Relaxed structures from a DFT study of a free-standing 1.17 nm thick (10-10) film of Ru (P63/mmc); 10 atomic layers, both faces Ru-terminated and cut 0.78 Å above the next layer, with 8.7 O atoms/nm² adsorbed in an ordered layer on the top face

They can include metastable forms, forms that only their symmetry keeps from distorting, and reference structures, such as a clean host or a free molecule. Many lattices were held, and may come from another functional.

A film (1 O and 10 Ru atoms), relaxed in PBEsol:
11
Lattice="2.7087 0 0 0 4.2646 0 0 0 25.2" pbc="T T F"
Ru 1.359 1.159 7.644
Ru 0.004 3.291 8.297
Ru 0.004 1.161 9.845
Ru 1.359 3.293 10.607
Ru 1.359 1.163 12.17
Ru 0.005 3.298 12.943
Ru 0.005 1.168 14.519
Ru 1.359 3.302 15.254
Ru 1.359 1.171 16.756
Ru 0.006 3.304 17.681
O 0.006 3.305 19.362

A film (1 O and 10 Ru atoms), relaxed in PBEsol:
11
Lattice="2.7087 0 0 0 4.2646 0 0 0 25.2" pbc="T T F"
Ru 1.297 1.083 7.69
Ru 2.652 3.224 8.343
Ru 2.652 1.107 9.89
Ru 1.297 3.229 10.649
Ru 1.297 1.095 12.221
Ru 2.652 3.234 12.983
Ru 2.652 1.093 14.568
Ru 1.297 3.228 15.293
Ru 1.297 1.127 16.857
Ru 2.652 3.228 17.593
O 1.297 0.058 18.555

A film (1 O and 10 Ru atoms, net moment 0.5 μB), relaxed in r2SCAN:
11
Lattice="2.7087 0 0 0 4.2646 0 0 0 25.2" pbc="T T F"
Ru 1.297 1.088 7.623
Ru 2.652 3.224 8.305
Ru 2.652 1.103 9.853
Ru 1.297 3.229 10.627
Ru 1.297 1.095 12.211
Ru 2.652 3.232 12.987
Ru 2.652 1.091 14.575
Ru 1.297 3.222 15.315
Ru 1.297 1.124 16.894
Ru 2.652 3.228 17.645
O 1.297 0.069 18.61

A film (1 O and 10 Ru atoms), relaxed in PBEsol:
11
Lattice="2.7087 0 0 0 4.2646 0 0 0 25.2" pbc="T T F"
Ru 1.359 1.095 7.656
Ru 0.005 3.228 8.318
Ru 0.005 1.096 9.856
Ru 1.359 3.232 10.618
Ru 1.359 1.101 12.205
Ru 0.005 3.229 12.962
Ru 0.005 1.096 14.506
Ru 1.359 3.228 15.286
Ru 1.359 1.149 16.906
Ru 0.005 3.233 17.5
O 0.005 0.729 18.366

A film (1 O and 10 Ru atoms, net moment 0.4 μB), relaxed in r2SCAN:
11
Lattice="2.7087 0 0 0 4.2646 0 0 0 25.2" pbc="T T F"
Ru 1.359 1.098 7.589
Ru 0.005 3.23 8.282
Ru 0.005 1.098 9.82
Ru 1.359 3.232 10.596
Ru 1.359 1.098 12.193
Ru 0.005 3.227 12.964
Ru 0.005 1.097 14.51
Ru 1.359 3.228 15.315
Ru 1.359 1.149 16.948
Ru 0.005 3.224 17.551
O 0.005 0.735 18.411
